Relaxed surfaces of NbTi2Hf2Sn3 (C2/m)

Miller indices refer to the conventional cell with roughly a = 8.3 Å, b = 13.8 Å, c = 5.5 Å, beta = 90.3°. A slab's termination, or an adsorbate's site, needn't be the most stable one. Unless it was free, the lattice is the bulk crystal's, which may come from another functional.

A (001) slab (8 Hf, 4 Nb, 12 Sn and 8 Ti atoms), relaxed in RPBE:
32
Lattice="8.2252 0 0 -3.8527 7.2671 0 0 0 26.1576" pbc="T T F"
Ti 0.156 4.873 7.78
Sn 5.009 0.067 8.601
Sn 1.871 2.841 8.64
Sn 5.807 4.251 8.632
Hf -1.861 7.15 9.071
Hf -0.764 1.564 9.217
Ti 3.262 5.47 9.214
Nb 4.266 2.393 10.222
Nb 0.155 4.857 10.271
Ti 1.113 1.864 11.581
Hf -2.96 5.609 11.569
Hf 2.399 7.246 11.625
Sn 3.263 0.067 11.714
Sn -1.52 2.895 11.741
Sn 2.647 4.314 11.746
Ti 0.123 4.865 13.033
Ti 4.232 2.373 13.125
Sn 1.708 2.925 14.411
Sn 5.876 4.343 14.416
Sn 1.092 7.172 14.443
Hf -1.897 7.26 14.533
Hf 7.315 1.63 14.588
Ti 3.242 5.374 14.577
Nb 4.2 2.382 15.887
Nb 0.09 4.846 15.935
Ti 1.094 1.769 16.944
Hf 5.12 5.675 16.941
Hf 6.216 0.089 17.087
Sn -1.452 2.988 17.526
Sn 2.484 4.398 17.517
Sn -0.654 7.172 17.557
Ti 4.2 2.365 18.378

A (001) slab with Cl added as an adsorbate (1 Cl, 8 Hf, 4 Nb, 12 Sn and 8 Ti atoms), relaxed in RPBE with the first 23 atoms held:
33
Lattice="8.2252 0 0 -3.8527 7.2671 0 0 0 26.1576" pbc="T T F"
Ti 0.156 4.873 6.53
Sn 5.009 0.067 7.351
Sn 1.871 2.841 7.39
Sn 5.807 4.251 7.382
Hf -1.861 7.15 7.821
Hf -0.764 1.564 7.967
Ti 3.262 5.47 7.964
Nb 4.266 2.393 8.972
Nb 0.155 4.857 9.021
Ti 1.113 1.864 10.331
Hf -2.96 5.609 10.319
Hf 2.399 7.246 10.375
Sn 3.263 0.067 10.464
Sn -1.52 2.895 10.491
Sn 2.647 4.314 10.496
Ti 0.123 4.865 11.783
Ti 4.232 2.373 11.875
Sn 1.708 2.925 13.161
Sn 5.876 4.343 13.166
Sn 1.092 7.172 13.193
Hf 7.315 1.63 13.338
Ti 3.242 5.374 13.327
Hf -1.897 7.26 13.283
Nb 4.198 2.39 14.602
Nb 0.107 4.843 14.673
Ti 1.122 1.791 15.744
Hf 5.192 5.536 15.756
Hf 6.209 0.086 15.853
Sn -1.464 3.002 16.23
Sn 2.477 4.363 16.236
Sn -0.59 7.182 16.232
Ti 4.205 2.367 17.107
Cl 0.029 0.079 17.493

A (001) slab with Cl added as an adsorbate (1 Cl, 8 Hf, 4 Nb, 12 Sn and 8 Ti atoms), relaxed in RPBE with the first 23 atoms held:
33
Lattice="8.2252 0 0 -3.8527 7.2671 0 0 0 26.1576" pbc="T T F"
Ti 0.156 4.873 6.53
Sn 5.009 0.067 7.351
Sn 1.871 2.841 7.39
Sn 5.807 4.251 7.382
Hf -1.861 7.15 7.821
Hf -0.764 1.564 7.967
Ti 3.262 5.47 7.964
Nb 4.266 2.393 8.972
Nb 0.155 4.857 9.021
Ti 1.113 1.864 10.331
Hf -2.96 5.609 10.319
Hf 2.399 7.246 10.375
Sn 3.263 0.067 10.464
Sn -1.52 2.895 10.491
Sn 2.647 4.314 10.496
Ti 0.123 4.865 11.783
Ti 4.232 2.373 11.875
Sn 1.708 2.925 13.161
Sn 5.876 4.343 13.166
Sn 1.092 7.172 13.193
Hf 7.315 1.63 13.338
Ti 3.242 5.374 13.327
Hf -1.897 7.26 13.283
Nb 4.196 2.368 14.665
Nb 0.123 4.868 14.688
Ti 1.042 1.811 15.704
Hf 5.056 5.704 15.678
Hf 6.174 0.127 16.006
Sn -1.487 3.062 16.168
Sn -0.757 7.208 16.164
Sn 2.498 4.365 16.283
Ti 4.28 2.313 17.249
Cl 5.482 0.568 18.536

A (001) slab with Cl added as an adsorbate (1 Cl, 8 Hf, 4 Nb, 12 Sn and 8 Ti atoms), relaxed in RPBE with the first 23 atoms held:
33
Lattice="8.2252 0 0 -3.8527 7.2671 0 0 0 26.1576" pbc="T T F"
Ti 0.156 4.873 6.53
Sn 5.009 0.067 7.351
Sn 1.871 2.841 7.39
Sn 5.807 4.251 7.382
Hf -1.861 7.15 7.821
Hf -0.764 1.564 7.967
Ti 3.262 5.47 7.964
Nb 4.266 2.393 8.972
Nb 0.155 4.857 9.021
Ti 1.113 1.864 10.331
Hf -2.96 5.609 10.319
Hf 2.399 7.246 10.375
Sn 3.263 0.067 10.464
Sn -1.52 2.895 10.491
Sn 2.647 4.314 10.496
Ti 0.123 4.865 11.783
Ti 4.232 2.373 11.875
Sn 1.708 2.925 13.161
Sn 5.876 4.343 13.166
Sn 1.092 7.172 13.193
Hf 7.315 1.63 13.338
Ti 3.242 5.374 13.327
Hf -1.897 7.26 13.283
Nb 4.202 2.386 14.612
Nb 0.095 4.842 14.734
Ti 1.08 1.806 15.714
Hf 5.145 5.67 15.705
Hf 6.229 0.059 15.842
Sn -1.491 2.95 16.243
Sn 2.537 4.379 16.231
Sn -0.66 7.237 16.241
Ti 4.205 2.373 17.36
Cl 4.297 2.203 19.603

A (001) slab with OH added as an adsorbate (1 H, 8 Hf, 4 Nb, 1 O, 12 Sn and 8 Ti atoms), relaxed in RPBE with the first 23 atoms held:
34
Lattice="8.2252 0 0 -3.8527 7.2671 0 0 0 26.1576" pbc="T T F"
Ti 0.156 4.873 6.53
Sn 5.009 0.067 7.351
Sn 1.871 2.841 7.39
Sn 5.807 4.251 7.382
Hf -1.861 7.15 7.821
Hf -0.764 1.564 7.967
Ti 3.262 5.47 7.964
Nb 4.266 2.393 8.972
Nb 0.155 4.857 9.021
Ti 1.113 1.864 10.331
Hf -2.96 5.609 10.319
Hf 2.399 7.246 10.375
Sn 3.263 0.067 10.464
Sn -1.52 2.895 10.491
Sn 2.647 4.314 10.496
Ti 0.123 4.865 11.783
Ti 4.232 2.373 11.875
Sn 1.708 2.925 13.161
Sn 5.876 4.343 13.166
Sn 1.092 7.172 13.193
Hf 7.315 1.63 13.338
Ti 3.242 5.374 13.327
Hf -1.897 7.26 13.283
Nb 4.196 2.384 14.594
Nb 0.104 4.847 14.648
Ti 1.051 1.688 15.712
Hf 5.178 5.586 15.738
Hf 6.254 0.096 15.84
Sn 2.452 4.335 16.24
Sn -1.461 3.049 16.266
Sn -0.556 7.156 16.284
O 0.006 0.072 16.849
Ti 4.217 2.363 17.077
H 0.096 0.118 17.815

A (001) slab with OH added as an adsorbate (1 H, 8 Hf, 4 Nb, 1 O, 12 Sn and 8 Ti atoms), relaxed in RPBE with the first 23 atoms held:
34
Lattice="8.2252 0 0 -3.8527 7.2671 0 0 0 26.1576" pbc="T T F"
Ti 0.156 4.873 6.53
Sn 5.009 0.067 7.351
Sn 1.871 2.841 7.39
Sn 5.807 4.251 7.382
Hf -1.861 7.15 7.821
Hf -0.764 1.564 7.967
Ti 3.262 5.47 7.964
Nb 4.266 2.393 8.972
Nb 0.155 4.857 9.021
Ti 1.113 1.864 10.331
Hf -2.96 5.609 10.319
Hf 2.399 7.246 10.375
Sn 3.263 0.067 10.464
Sn -1.52 2.895 10.491
Sn 2.647 4.314 10.496
Ti 0.123 4.865 11.783
Ti 4.232 2.373 11.875
Sn 1.708 2.925 13.161
Sn 5.876 4.343 13.166
Sn 1.092 7.172 13.193
Hf 7.315 1.63 13.338
Ti 3.242 5.374 13.327
Hf -1.897 7.26 13.283
Nb 4.201 2.364 14.666
Nb 0.13 4.871 14.672
Ti 0.997 1.762 15.69
Hf 5.028 5.715 15.684
Hf 6.121 0.114 16.049
Sn -1.48 3.102 16.169
Sn -0.783 7.192 16.162
Sn 2.495 4.336 16.27
Ti 4.303 2.269 17.235
O 5.475 0.722 18.046
H 6.25 1 18.568

A (001) slab with OH added as an adsorbate (1 H, 8 Hf, 4 Nb, 1 O, 12 Sn and 8 Ti atoms), relaxed in RPBE with the first 23 atoms held:
34
Lattice="8.2252 0 0 -3.8527 7.2671 0 0 0 26.1576" pbc="T T F"
Ti 0.156 4.873 6.53
Sn 5.009 0.067 7.351
Sn 1.871 2.841 7.39
Sn 5.807 4.251 7.382
Hf -1.861 7.15 7.821
Hf -0.764 1.564 7.967
Ti 3.262 5.47 7.964
Nb 4.266 2.393 8.972
Nb 0.155 4.857 9.021
Ti 1.113 1.864 10.331
Hf -2.96 5.609 10.319
Hf 2.399 7.246 10.375
Sn 3.263 0.067 10.464
Sn -1.52 2.895 10.491
Sn 2.647 4.314 10.496
Ti 0.123 4.865 11.783
Ti 4.232 2.373 11.875
Sn 1.708 2.925 13.161
Sn 5.876 4.343 13.166
Sn 1.092 7.172 13.193
Hf 7.315 1.63 13.338
Ti 3.242 5.374 13.327
Hf -1.897 7.26 13.283
Nb 4.203 2.385 14.599
Nb 0.096 4.84 14.74
Ti 1.078 1.813 15.713
Hf 5.156 5.669 15.704
Hf 6.237 0.046 15.834
Sn -1.496 2.941 16.248
Sn 2.547 4.374 16.231
Sn -0.654 7.246 16.243
Ti 4.205 2.372 17.399
O 4.21 2.282 19.213
H 4.23 2.154 20.168
